Relaxed structures from a DFT study of Gd on Zn's site in Zn2SnO4 (P4122)

They can include metastable forms and reference structures, such as a clean host or a free molecule. Learned potentials proposed many of the starting structures, and made any amorphous part.

A periodic cell (GdO64Sn16Zn31, charge +1), relaxed in r2SCAN:
112
Lattice="6.133 6.133 -8.6148 6.133 -6.133 -8.6148 -6.133 6.133 -8.6148" pbc="T T T"
O 6.051 4.635 -23.694
Zn 4.612 6.143 -23.585
O 4.579 3.224 -21.643
Zn 6.14 4.77 -21.551
O 4.552 6.071 -21.551
O 7.714 3.217 -21.474
Sn 3.066 4.688 -21.522
O 2.947 4.558 -19.457
O 6.196 4.575 -19.452
Sn 7.563 3.075 -19.408
O 2.961 1.583 -19.319
O 6.191 1.576 -19.349
O 9.059 1.585 -19.283
O 2.918 7.722 -19.298
Zn 4.6 4.593 -18.304
O 7.633 0.056 -17.285
Sn 3.172 1.445 -17.258
O 1.623 2.914 -17.33
O 7.674 2.949 -17.325
O 1.569 6.186 -17.286
O 1.575 9.044 -17.307
O 4.631 0.056 -17.178
Zn 6.132 1.411 -17.231
Sn 9.093 1.445 -17.206
O 4.57 6.197 -17.174
Sn 3.069 7.564 -17.231
O 10.485 -0.056 -17.149
O 4.591 2.949 -17.139
Zn 7.663 4.594 -16.161
Zn 1.565 4.585 -16.147
Zn 1.61 10.625 -16.111
O 3.207 1.584 -15.181
O 3.211 7.713 -15.161
Zn 4.779 0 -15.071
O 6.074 1.577 -15.114
O 9.303 1.583 -15.144
Sn -1.476 3.088 -15.055
Sn 4.701 3.075 -15.056
Zn 4.756 6.139 -15.077
Zn -1.372 6.153 -15.081
O -0.056 7.722 -15.136
Sn -1.432 9.221 -15.097
O 3.229 -1.572 -14.983
O 6.082 -1.568 -15.01
O 9.319 -1.576 -14.975
O -0.106 1.563 -15.011
O -0.073 4.557 -15.039
O 3.202 4.554 -14.994
O 6.068 4.576 -15.013
Zn 1.596 1.57 -13.957
Zn 1.562 7.694 -14.009
Zn 7.657 1.566 -13.948
O 4.563 -2.917 -13.008
O 4.573 -0.051 -12.971
O -1.597 3.205 -13.003
O 4.551 3.216 -12.989
O -1.57 6.069 -12.999
O 4.557 6.071 -12.977
Sn 3.078 -1.43 -12.919
Zn 6.134 -1.371 -12.921
O 1.575 -0.062 -12.873
Sn 3.054 4.703 -12.93
Zn -0.003 4.761 -12.925
Zn 6.125 4.769 -12.914
O 1.559 6.081 -12.878
O 7.728 -2.927 -12.844
O 7.702 -0.064 -12.849
O 1.568 3.216 -12.841
O 7.685 3.224 -12.82
Zn -1.525 7.699 -11.9
Zn 4.537 7.702 -11.893
Zn -1.567 1.569 -11.826
Zn 4.57 1.561 -11.838
O 2.929 -1.578 -10.854
O -3.188 4.556 -10.875
O 2.902 4.56 -10.866
Sn 7.606 -3.045 -10.793
O 6.203 -1.576 -10.809
Zn 1.375 0.005 -10.772
Zn 7.502 0.02 -10.766
Sn 1.421 3.066 -10.77
Sn 7.562 3.088 -10.751
O 0.048 4.564 -10.838
O 6.213 4.634 -10.77
Zn 1.353 6.132 -10.778
O 0.054 1.565 -10.715
O 2.921 1.58 -10.687
O 6.187 1.588 -10.711
Zn 4.566 -1.549 -9.7
Zn 4.523 4.491 -9.737
Zn -1.55 4.569 -9.692
O 1.561 0.065 -8.675
O 1.579 2.931 -8.703
O -4.353 6.077 -8.701
Gd 6.132 -4.939 -8.617
O 4.562 0.053 -8.561
Zn -0.001 1.384 -8.616
Sn 3.062 1.431 -8.616
Zn 6.133 1.364 -8.615
O 4.508 -3.219 -8.518
O -1.581 2.932 -8.53
O 4.557 2.91 -8.542
Zn 1.547 4.569 -7.542
O 3.213 1.589 -6.55
O -0.055 1.566 -6.518
Sn -1.423 3.066 -6.462
O 3.183 -1.575 -6.393
Zn 1.566 1.57 -5.407
Sn 3.066 -1.445 -4.328
O 1.58 -0.063 -4.298
Zn 1.519 0.009 -2.265
O 0.104 1.562 -2.222

A periodic cell (GdO64Sn16Zn31, charge +1), relaxed in r2SCAN:
112
Lattice="6.133 6.133 -8.6148 6.133 -6.133 -8.6148 -6.133 6.133 -8.6148" pbc="T T T"
Zn 4.669 6.099 -23.718
O 6.075 4.578 -23.633
O 4.556 3.204 -21.63
O 4.577 6.073 -21.594
Zn 6.099 4.67 -21.509
O 7.716 3.162 -21.435
Zn 4.56 7.694 -20.453
O 2.925 4.56 -19.469
Sn 7.557 3.055 -19.368
O 6.187 4.555 -19.422
O 2.933 1.576 -19.346
O 6.183 1.56 -19.33
O 9.054 1.566 -19.309
O 2.929 7.714 -19.301
Zn 4.568 4.585 -18.312
O 7.694 0.045 -17.288
Sn 3.116 1.438 -17.312
O 1.599 2.916 -17.311
O 7.698 2.921 -17.309
O 1.572 6.2 -17.291
O 1.583 9.058 -17.32
O 4.584 0.046 -17.197
O 1.585 0.081 -17.249
O 10.684 0.054 -17.194
Zn 6.143 1.365 -17.229
Sn 9.184 1.425 -17.246
O 4.577 2.942 -17.169
O 4.568 6.195 -17.176
Sn 3.071 7.572 -17.232
Zn 1.556 4.595 -16.178
Zn 7.68 4.579 -16.168
Zn 1.562 10.683 -16.161
O -0.201 1.554 -15.218
O 3.317 1.551 -15.25
O 9.293 1.58 -15.179
O 3.217 7.708 -15.163
Zn 4.788 -0.013 -15.088
O 6.086 1.571 -15.133
Sn 4.742 3.091 -15.105
Zn -1.357 6.135 -15.08
Zn 4.758 6.154 -15.079
O -0.05 7.698 -15.136
Sn -1.427 9.195 -15.086
O 3.201 -1.585 -14.972
O 6.079 -1.564 -15.015
O 9.341 -1.579 -14.99
O -0.059 4.52 -15.031
O 3.182 4.515 -14.978
O 6.08 4.598 -15.018
Gd 1.546 1.549 -13.997
Zn 7.683 1.565 -13.993
Zn 1.566 7.688 -14.01
O 4.59 -2.953 -13.007
O 4.523 -0.06 -12.973
O -1.585 3.198 -13.032
O 4.513 3.184 -13.029
O -1.559 6.07 -12.99
O 4.59 6.084 -12.982
Sn 3.096 -1.524 -12.889
Zn 6.138 -1.361 -12.925
Sn 9.198 -1.431 -12.92
O 7.702 -0.053 -12.869
Sn 3.089 4.739 -12.898
Zn -0.004 4.78 -12.917
Zn 6.147 4.765 -12.922
O 1.574 6.085 -12.875
O 7.714 -2.92 -12.84
O 1.557 -0.2 -12.784
O 7.705 3.218 -12.84
O 1.558 3.311 -12.755
Zn -1.54 7.688 -11.87
Zn 4.588 1.56 -11.829
Zn 4.576 7.687 -11.834
O -3.21 4.56 -10.854
Sn 7.568 -3.064 -10.775
O 2.934 -1.606 -10.83
O 6.194 -1.562 -10.829
Zn 7.516 0.004 -10.771
Sn 7.568 3.065 -10.772
O 0.051 4.585 -10.811
O 2.943 4.58 -10.833
O 6.197 4.569 -10.828
Zn 1.369 6.145 -10.778
O 6.2 -4.569 -10.721
Zn 1.373 -0.023 -10.716
O 0.084 1.583 -10.746
O 2.919 1.597 -10.685
O 6.196 1.565 -10.715
Sn 1.439 3.113 -10.699
Zn 4.58 -1.556 -9.695
Zn -1.565 4.565 -9.7
Zn 4.587 4.568 -9.692
Zn 6.107 -4.762 -8.671
O 1.572 0.067 -8.666
O 1.581 2.925 -8.664
O 4.524 -3.201 -8.558
O 4.573 0.055 -8.561
Zn 0 1.371 -8.614
Sn 3.078 1.433 -8.609
Zn 6.136 1.376 -8.619
O -1.567 2.924 -8.536
O 4.563 2.925 -8.536
Zn 1.563 4.581 -7.524
Sn 4.61 -3.039 -6.5
O -0.049 1.572 -6.521
O 3.218 1.577 -6.545
Sn -1.423 3.067 -6.469
O 3.178 -1.543 -6.385
Zn 1.567 1.564 -5.389
Sn 3.067 -1.427 -4.307
O 1.574 -0.05 -4.253
Zn 1.379 -0.004 -2.154

A periodic cell (GdO160Sn40Zn79, charge +1), relaxed in r2SCAN:
280
Lattice="6.133 12.266 -8.6148 6.133 12.266 8.6148 12.266 -6.133 -8.6148" pbc="T T T"
O 18.193 7.685 -15.215
Zn 16.926 6.092 -15.109
O 16.814 3.194 -13.003
O 16.844 6.07 -12.979
O 16.812 9.326 -13.033
Sn 15.325 4.698 -12.915
O 13.832 6.075 -12.862
Zn 18.382 10.921 -12.911
O 13.841 9.336 -12.837
O 19.949 9.446 -12.753
Zn 16.814 7.69 -11.834
O 15.192 10.678 -10.85
Zn 13.638 0 -10.773
Sn 13.694 3.059 -10.769
O 12.323 4.56 -10.823
O 15.19 4.551 -10.847
Zn 13.634 6.126 -10.764
O 18.478 7.717 -10.753
Sn 13.692 9.194 -10.768
O 12.325 10.697 -10.828
O 18.444 10.727 -10.799
Zn 19.776 12.286 -10.765
O 12.32 1.561 -10.717
O 15.188 1.57 -10.68
O 12.32 7.696 -10.714
O 15.188 7.707 -10.682
Sn 19.825 9.253 -10.689
O 18.453 13.835 -10.716
O 21.328 13.848 -10.688
Zn 10.703 4.573 -9.698
Zn 16.821 4.558 -9.673
Zn 10.707 10.692 -9.709
Zn 16.825 10.713 -9.677
Zn 12.229 -4.763 -8.673
O 13.823 0.056 -8.67
O 13.838 2.921 -8.698
O 13.831 6.187 -8.67
O 7.707 9.055 -8.7
O 13.841 9.056 -8.699
O 13.839 12.318 -8.67
O 19.966 12.328 -8.667
O 19.975 15.192 -8.702
O 10.697 0.051 -8.557
Zn 12.258 1.379 -8.621
Sn 15.325 1.429 -8.61
O 10.698 6.187 -8.564
O 16.834 6.193 -8.568
Zn 12.264 7.503 -8.616
Zn 18.39 7.511 -8.609
Sn 9.197 7.556 -8.62
Sn 15.327 7.562 -8.611
O 7.708 12.347 -8.628
O 10.719 12.31 -8.585
O 16.833 12.327 -8.555
Zn 12.284 13.632 -8.616
Zn 18.398 13.645 -8.613
Sn 15.336 13.7 -8.616
Sn 21.466 13.702 -8.617
O 10.685 2.922 -8.537
O 10.678 9.06 -8.534
O 16.825 9.053 -8.534
O 16.821 15.195 -8.532
Zn 13.812 -1.551 -7.558
Zn 7.685 4.567 -7.545
Zn 13.816 4.568 -7.544
Zn 7.686 10.684 -7.55
Zn 13.82 10.7 -7.545
Zn 19.958 10.731 -7.514
Zn 19.942 16.835 -7.548
O 9.439 13.816 -6.627
Sn 10.734 -3.038 -6.503
Zn 10.893 -0.001 -6.464
O 9.337 1.57 -6.549
O 12.203 1.557 -6.518
O 15.471 1.564 -6.539
Sn 10.828 3.062 -6.467
Zn 10.884 6.124 -6.464
Zn 17.018 6.132 -6.461
O 6.075 7.699 -6.516
O 9.334 7.707 -6.55
O 12.203 7.693 -6.523
O 15.471 7.708 -6.545
O 18.335 7.697 -6.513
Sn 4.7 9.194 -6.465
Sn 10.83 9.188 -6.468
Sn 16.963 9.198 -6.46
Zn 10.915 12.25 -6.478
Zn 17.019 12.268 -6.46
O 12.219 13.834 -6.516
O 15.474 13.842 -6.546
O 18.34 13.831 -6.514
O 21.606 13.844 -6.546
Sn 16.967 15.331 -6.461
Sn 10.875 15.354 -6.484
Zn 17.017 18.393 -6.46
O 12.2 -1.619 -6.409
O 9.3 -1.549 -6.378
O 9.332 4.549 -6.383
O 12.202 4.559 -6.411
O 15.466 4.552 -6.382
O 6.071 10.712 -6.399
O 12.199 10.694 -6.407
O 15.465 10.684 -6.383
O 18.333 10.701 -6.404
O 15.469 16.816 -6.376
O 18.339 16.831 -6.402
O 21.595 16.814 -6.375
O 12.216 16.852 -6.401
O 9.321 10.679 -6.347
Zn 7.693 1.55 -5.393
Zn 13.82 1.569 -5.39
Zn 7.691 7.665 -5.39
Zn 13.821 7.688 -5.393
Gd 7.673 13.811 -5.378
Zn 13.836 13.822 -5.39
Zn 19.959 13.821 -5.39
Zn 19.926 19.957 -5.376
O 10.693 -0.062 -4.366
O 4.552 3.206 -4.392
O 10.685 3.197 -4.398
O 16.817 3.211 -4.39
O 4.562 6.069 -4.361
O 10.69 6.061 -4.367
O 16.828 6.073 -4.362
O 10.712 9.301 -4.39
O 16.816 9.341 -4.391
O 10.641 12.205 -4.36
O 16.822 12.204 -4.362
O 10.634 15.442 -4.408
O 16.817 15.469 -4.391
O 16.832 18.337 -4.359
O 10.723 18.35 -4.363
Zn 6.128 -1.376 -4.309
Sn 9.19 -1.432 -4.3
O 13.835 -0.043 -4.253
Sn 9.192 4.686 -4.312
Sn 15.323 4.703 -4.312
Zn 6.129 4.752 -4.31
Zn 12.26 4.752 -4.313
O 7.694 6.061 -4.252
O 13.823 6.074 -4.26
Sn 9.225 10.736 -4.26
Zn 6.093 10.789 -4.269
Sn 15.32 10.831 -4.315
Zn 12.256 10.901 -4.311
Zn 18.391 10.895 -4.308
O 13.818 12.207 -4.26
O 19.962 12.205 -4.255
Sn 9.221 17.012 -4.28
Zn 12.277 17.018 -4.304
Sn 15.332 16.965 -4.307
Zn 18.396 17.021 -4.306
O 7.694 -0.06 -4.25
O 7.704 3.194 -4.227
O 13.839 3.206 -4.228
O 7.71 9.284 -4.199
O 13.831 9.34 -4.236
O 19.97 9.339 -4.228
O 7.681 12.062 -4.159
O 13.833 15.47 -4.227
O 19.978 15.467 -4.223
O 13.832 18.339 -4.249
Zn 4.589 1.56 -3.252
Zn 10.705 1.563 -3.233
Zn 4.567 7.67 -3.218
Zn 10.699 7.654 -3.216
Zn 16.831 7.694 -3.244
Zn 10.715 13.815 -3.205
Zn 16.839 13.825 -3.237
Zn 10.712 19.975 -3.229
Zn 16.838 19.955 -3.234
Zn 7.507 -0.004 -2.154
Sn 7.563 3.06 -2.158
Sn 13.693 3.069 -2.157
O 9.055 4.547 -2.24
O 2.92 4.554 -2.237
O 6.188 4.56 -2.213
O 12.316 4.564 -2.215
O 15.185 4.555 -2.244
Zn 7.505 6.12 -2.151
Zn 13.63 6.128 -2.164
Sn 13.682 9.198 -2.17
Sn 19.824 9.203 -2.161
O 9.062 10.65 -2.202
O 6.179 10.672 -2.177
O 12.309 10.701 -2.22
O 15.177 10.69 -2.246
O 18.453 10.699 -2.205
Zn 13.64 12.26 -2.155
Sn 13.701 15.327 -2.155
O 9.074 16.843 -2.213
O 12.32 16.823 -2.217
O 15.188 16.817 -2.238
Zn 13.64 18.395 -2.155
Sn 13.695 21.461 -2.157
O 2.921 1.577 -2.111
O 6.188 1.561 -2.1
O 9.058 1.571 -2.071
O 6.178 7.679 -2.083
O 9.054 7.691 -2.058
O 12.315 7.694 -2.099
O 15.179 7.711 -2.089
O 18.455 7.697 -2.109
Sn 7.554 9.171 -2.126
Zn 7.49 12.234 -2.088
O 12.324 13.828 -2.099
O 15.191 13.836 -2.074
O 9.038 13.864 -2.073
O 12.322 19.962 -2.098
O 15.191 19.978 -2.072
Zn 4.572 4.585 -1.091
Zn 10.701 4.575 -1.084
Zn 16.828 4.57 -1.093
Zn 10.716 10.692 -1.058
Zn 16.824 10.718 -1.097
Zn 10.726 16.843 -1.061
Sn 3.111 1.427 -0.079
O 1.593 2.909 -0.08
O 7.707 2.922 -0.084
O 13.812 6.184 -0.064
O 7.703 9.045 -0.064
O 13.821 9.063 -0.098
O 13.827 12.322 -0.061
O 13.837 15.187 -0.087
O 13.827 18.452 -0.058
O 7.69 6.183 -0.049
O 16.803 6.187 0.03
Zn 6.127 7.497 0.015
Zn 12.252 7.51 0
Sn 9.194 7.552 0.012
Sn 15.3 7.561 -0.026
O 7.694 12.329 -0.041
O 10.698 12.323 0.049
Zn 12.266 13.64 0.003
Sn 9.204 13.695 0.005
Sn 15.329 13.694 -0.002
O 7.71 15.192 -0.04
Zn 12.266 19.772 -0.001
O 4.571 2.938 0.064
O 4.553 6.18 0.068
O 10.693 6.183 0.057
O 4.548 9.049 0.091
O 10.681 9.051 0.091
O 16.78 9.068 0.052
O 10.686 15.19 0.082
O 10.701 18.462 0.059
O 10.689 21.331 0.081
Zn 7.702 4.568 1.07
Zn 7.684 10.697 1.082
Zn 13.794 10.706 1.061
O 15.415 7.715 2.048
O 6.069 7.7 2.107
O 9.33 7.703 2.078
O 12.191 7.696 2.102
O 9.339 13.84 2.072
O 12.203 13.827 2.098
Zn 4.754 6.14 2.155
Sn 4.695 9.198 2.157
Sn 10.819 9.194 2.159
O 6.066 10.7 2.206
O 9.33 10.687 2.237
O 12.194 10.695 2.208
Zn 10.883 12.263 2.154
Sn 10.833 15.33 2.155
O 9.34 16.82 2.238
O 12.203 16.831 2.203
Zn 10.888 18.398 2.155
O 3.174 4.503 2.258
Zn 7.686 7.688 3.234
Zn 7.69 13.821 3.225
O 10.68 9.34 4.229
Sn 9.191 10.834 4.307
Zn 6.127 10.892 4.306
O 10.695 12.203 4.251
Sn 9.195 16.963 4.305
O 7.703 9.339 4.391
O 7.692 12.207 4.361
O 6.192 10.701 6.413
O 9.049 10.695 6.381
Zn 7.503 12.259 6.459

A periodic cell (GdO64Sn16Zn31, charge +1), relaxed in HSE06:
112
Lattice="6.133 6.133 -8.6148 6.133 -6.133 -8.6148 -6.133 6.133 -8.6148" pbc="T T T"
Zn 4.66 6.097 -23.723
O 6.062 4.572 -23.64
O 4.551 3.203 -21.637
O 4.573 6.062 -21.594
Sn 3.067 4.7 -21.533
Zn 6.099 4.662 -21.51
O 7.726 3.16 -21.433
Zn 4.559 7.69 -20.454
O 2.929 4.552 -19.478
Sn 7.565 3.051 -19.372
O 6.2 4.544 -19.42
O 2.931 1.586 -19.332
O 6.196 1.567 -19.334
O 9.057 1.572 -19.298
O 2.931 7.722 -19.291
Zn 4.573 4.585 -18.31
O 7.701 0.059 -17.285
Sn 3.112 1.441 -17.308
O 1.604 2.918 -17.321
O 7.707 2.923 -17.32
O 1.577 6.21 -17.285
O 1.591 9.063 -17.326
O 1.59 0.094 -17.246
O 4.578 0.064 -17.199
O 10.678 0.063 -17.199
Zn 6.146 1.374 -17.228
Sn 9.186 1.428 -17.247
O 4.569 2.942 -17.156
O 4.563 6.208 -17.18
Zn 0.005 7.519 -17.234
Sn 3.071 7.575 -17.233
Zn 1.552 4.594 -16.176
Zn 7.68 4.582 -16.171
Zn 1.559 10.69 -16.164
O 3.31 1.561 -15.25
O -0.212 1.56 -15.214
O 9.294 1.592 -15.188
O 3.216 7.712 -15.173
Zn 4.781 -0.009 -15.089
O 6.074 1.581 -15.127
Sn 4.738 3.092 -15.1
Zn -1.368 6.137 -15.08
Zn 4.756 6.151 -15.08
O -0.065 7.705 -15.132
Sn -1.432 9.197 -15.085
O 3.197 -1.593 -14.96
O 6.06 -1.57 -15.015
O 9.337 -1.585 -14.981
O -0.074 4.516 -15.033
O 3.182 4.504 -14.969
O 6.07 4.588 -15.023
Gd 1.541 1.544 -14.003
Zn 7.682 1.56 -13.993
Zn 1.563 7.68 -14.011
O 4.582 -2.959 -13.013
O 4.517 -0.072 -12.971
O -1.593 3.195 -13.042
O 4.509 3.178 -13.033
O -1.569 6.061 -12.987
O 4.586 6.067 -12.981
Sn 3.1 -1.526 -12.886
Zn 6.137 -1.368 -12.921
O 7.707 -0.066 -12.87
Sn -3.066 4.701 -12.921
Sn 3.09 4.731 -12.903
Zn -0.009 4.778 -12.915
Zn 6.153 4.757 -12.924
O 1.581 6.071 -12.877
O 7.723 -2.92 -12.833
O 1.563 -0.209 -12.79
O 7.715 3.213 -12.831
O 1.559 3.305 -12.757
Zn -1.541 7.685 -11.866
Zn 4.596 1.551 -11.825
Zn 4.583 7.677 -11.833
O -3.204 4.553 -10.863
Sn 7.574 -3.06 -10.774
O 2.937 -1.617 -10.839
O 6.208 -1.57 -10.823
Zn 7.523 0.002 -10.769
O 0.095 1.587 -10.755
Sn 7.577 3.068 -10.771
O 0.064 4.577 -10.804
O 2.943 4.566 -10.847
O 6.211 4.562 -10.824
Zn 1.376 6.144 -10.777
O 6.216 -4.562 -10.722
Zn 1.376 -0.027 -10.718
O 2.92 1.604 -10.677
O 6.214 1.574 -10.718
Sn 1.441 3.111 -10.702
Zn 4.584 -1.551 -9.694
Zn -1.559 4.574 -9.695
Zn 4.587 4.572 -9.696
Zn 6.105 -4.759 -8.673
O 1.574 0.081 -8.667
O 1.587 2.931 -8.672
O 4.566 0.071 -8.564
Zn -0.002 1.385 -8.615
Sn 3.078 1.439 -8.611
O 4.518 -3.198 -8.55
O -1.579 2.929 -8.527
O 4.556 2.929 -8.527
Zn 1.553 4.59 -7.523
O 3.213 1.59 -6.555
Sn 4.605 -3.033 -6.501
O -0.063 1.58 -6.518
Sn -1.432 3.065 -6.469
O 3.176 -1.553 -6.373
Zn 1.562 1.561 -5.386
O 1.582 -0.062 -4.255
Zn 1.388 -0.004 -2.156

A periodic cell (GdO64Sn16Zn31, net moment 1 μB), relaxed in HSE06:
112
Lattice="6.133 6.133 -8.6148 6.133 -6.133 -8.6148 -6.133 6.133 -8.6148" pbc="T T T"
Zn 4.662 6.094 -23.724
O 6.064 4.57 -23.64
O 4.55 3.2 -21.639
O 4.573 6.059 -21.598
Zn 6.099 4.658 -21.514
O 7.723 3.156 -21.432
Zn 4.56 7.688 -20.458
O 2.929 4.55 -19.478
Sn 7.561 3.049 -19.372
O 6.197 4.541 -19.423
O 2.932 1.582 -19.335
O 6.193 1.563 -19.334
O 9.057 1.568 -19.304
O 2.931 7.719 -19.294
Zn 4.572 4.583 -18.311
O 1.589 0.088 -17.252
O 7.702 0.054 -17.289
Sn 3.112 1.437 -17.309
Sn 9.186 1.424 -17.252
O 1.602 2.914 -17.327
O 7.707 2.919 -17.321
O 1.575 6.206 -17.291
O 1.59 9.058 -17.33
O 4.579 0.058 -17.2
O 10.678 0.061 -17.2
Zn 6.148 1.368 -17.229
O 4.569 2.937 -17.161
O 4.563 6.203 -17.179
Sn 3.07 7.569 -17.233
Zn 1.552 4.59 -16.182
Zn 7.68 4.578 -16.173
Zn 1.559 10.685 -16.167
O 3.311 1.554 -15.253
O -0.21 1.555 -15.219
O 9.295 1.586 -15.191
O 3.216 7.708 -15.172
Zn 4.779 -0.016 -15.091
O 6.075 1.573 -15.132
Sn 4.738 3.087 -15.104
Zn -1.365 6.135 -15.082
Zn 4.756 6.147 -15.082
O -0.062 7.703 -15.136
Sn -1.431 9.194 -15.089
O 3.198 -1.595 -14.964
O 6.063 -1.573 -15.017
O 9.337 -1.587 -14.985
O -0.071 4.515 -15.035
O 3.18 4.5 -14.975
O 6.071 4.583 -15.024
Gd 1.541 1.542 -14.005
Zn 7.682 1.559 -13.995
Zn 1.563 7.676 -14.014
O 4.581 -2.959 -13.015
O 4.517 -0.077 -12.974
O -1.592 3.194 -13.043
O 4.508 3.172 -13.036
O -1.569 6.06 -12.992
O 4.585 6.066 -12.985
Sn 3.097 -1.532 -12.889
Zn 6.14 -1.369 -12.927
Sn 9.198 -1.436 -12.921
O 7.708 -0.066 -12.872
Sn 3.094 4.728 -12.906
Zn -0.013 4.772 -12.917
Zn 6.151 4.753 -12.926
O 1.579 6.068 -12.877
O 7.722 -2.924 -12.837
O 1.561 -0.212 -12.788
O 7.713 3.212 -12.836
O 1.56 3.306 -12.758
Zn -1.543 7.683 -11.87
Zn 4.594 1.547 -11.827
Zn 4.583 7.675 -11.838
O -3.206 4.552 -10.864
Sn 7.57 -3.064 -10.782
O 2.937 -1.619 -10.839
O 6.204 -1.571 -10.83
Zn 7.522 -0.001 -10.772
O 0.093 1.583 -10.754
Sn 7.572 3.066 -10.776
O 0.062 4.577 -10.809
O 2.942 4.566 -10.848
O 6.207 4.56 -10.83
Zn 1.374 6.142 -10.78
O 6.212 -4.565 -10.725
Zn 1.374 -0.031 -10.718
O 2.918 1.599 -10.68
O 6.211 1.569 -10.719
Sn 1.438 3.11 -10.704
Zn 4.585 -1.554 -9.696
Zn -1.561 4.567 -9.697
Zn 4.588 4.567 -9.696
Zn 6.108 -4.762 -8.676
O 1.574 0.075 -8.669
O 1.587 2.926 -8.676
O 4.52 -3.203 -8.551
O 4.567 0.065 -8.564
Zn -0.002 1.379 -8.618
Sn 3.077 1.433 -8.61
Zn 6.137 1.385 -8.622
O -1.577 2.923 -8.531
O 4.555 2.924 -8.531
Zn 1.554 4.583 -7.525
O 3.214 1.584 -6.555
Sn 4.61 -3.039 -6.501
O -0.061 1.575 -6.522
Sn -1.428 3.06 -6.471
O 3.178 -1.557 -6.379
Zn 1.562 1.558 -5.389
Sn 3.067 -1.433 -4.308
O 1.58 -0.066 -4.257
Zn 1.385 -0.007 -2.159

A periodic cell (GdO64Sn16Zn31, charge +1), relaxed in DD-RSH-CAM:
112
Lattice="6.133 6.133 -8.6148 6.133 -6.133 -8.6148 -6.133 6.133 -8.6148" pbc="T T T"
Zn 4.65 6.098 -23.724
O 4.544 3.203 -21.648
O 4.566 6.044 -21.593
Sn 3.067 4.69 -21.534
Zn 6.1 4.651 -21.508
O 7.734 3.16 -21.422
Zn 4.562 7.683 -20.452
O 2.93 4.543 -19.489
Sn 7.575 3.05 -19.373
O 6.218 4.536 -19.418
O 2.932 1.593 -19.319
O 6.214 1.572 -19.337
O 9.058 1.58 -19.287
O 2.932 7.729 -19.28
Zn 4.58 4.589 -18.309
O 7.707 0.078 -17.283
Sn 3.111 1.451 -17.306
O 1.611 2.92 -17.331
O 7.715 2.924 -17.331
O 1.582 6.228 -17.284
O 1.599 9.063 -17.337
O 1.594 0.111 -17.244
O 4.572 0.083 -17.202
O 10.67 0.081 -17.201
Zn 6.146 1.387 -17.23
Sn 9.185 1.439 -17.246
O 4.558 6.226 -17.182
Sn 3.071 7.585 -17.232
O 4.56 2.942 -17.145
Zn 1.547 4.603 -16.176
Zn 7.675 4.588 -16.17
Zn 1.552 10.693 -16.165
O 3.309 1.568 -15.258
O -0.226 1.565 -15.213
O 9.294 1.599 -15.198
O 3.215 7.721 -15.184
Zn 4.77 -0.009 -15.09
O 6.058 1.586 -15.127
Sn 4.729 3.091 -15.099
Zn -1.382 6.137 -15.08
Zn 4.745 6.152 -15.08
O -0.083 7.711 -15.13
Sn -1.443 9.197 -15.085
O 3.196 -1.6 -14.95
O 9.338 -1.591 -14.97
O -0.091 4.512 -15.034
O 3.182 4.497 -14.959
O 6.052 4.581 -15.025
O -0.088 10.698 -15.026
Gd 1.534 1.539 -14
Zn 7.677 1.554 -13.994
Zn 1.556 7.675 -14.009
O -1.6 3.194 -13.052
O 4.571 -2.958 -13.024
O 4.513 -0.09 -12.97
O 4.501 3.179 -13.043
O -1.575 6.043 -12.986
O 4.579 6.049 -12.979
Sn 3.098 -1.534 -12.888
Zn 6.138 -1.383 -12.922
O 7.713 -0.084 -12.872
Sn -3.065 4.69 -12.922
Sn 3.089 4.722 -12.903
Zn 6.153 4.746 -12.924
Zn -0.009 4.766 -12.913
O 1.587 6.055 -12.877
O 7.732 -2.922 -12.821
O 1.567 -0.224 -12.791
O 7.723 3.212 -12.82
O 1.567 3.304 -12.75
Zn -1.536 7.679 -11.865
Zn 4.603 1.546 -11.825
Zn 4.589 7.672 -11.834
O 2.938 -1.625 -10.851
O -3.203 4.545 -10.875
O 2.943 4.558 -10.859
Sn 7.585 -3.061 -10.774
O 6.226 -1.577 -10.822
Zn 7.535 0.002 -10.769
O 0.112 1.592 -10.756
Sn 7.587 3.068 -10.771
O 0.084 4.571 -10.802
O 6.229 4.557 -10.822
Zn 1.389 6.144 -10.776
O 6.232 -4.556 -10.723
Zn 1.388 -0.03 -10.717
O 2.922 1.611 -10.667
O 6.231 1.58 -10.72
Sn 1.452 3.109 -10.705
Zn 4.589 -1.546 -9.694
Zn -1.552 4.581 -9.695
Zn 4.592 4.579 -9.696
Zn 6.103 -4.747 -8.673
O 1.58 0.098 -8.666
O 1.595 2.932 -8.686
O 4.56 0.089 -8.566
Zn -0.002 1.397 -8.614
Sn 3.077 1.45 -8.611
Zn 6.137 1.399 -8.619
O 4.509 -3.196 -8.537
O -1.587 2.931 -8.515
O 4.547 2.93 -8.516
Zn 1.548 4.594 -7.524
O 3.212 1.598 -6.567
Sn 4.598 -3.035 -6.499
O -0.081 1.587 -6.516
Sn -1.443 3.066 -6.468
O 3.177 -1.564 -6.363
O -0.09 4.557 -6.403
Zn 1.556 1.555 -5.386
O 1.588 -0.081 -4.257
Zn 1.4 -0.003 -2.157
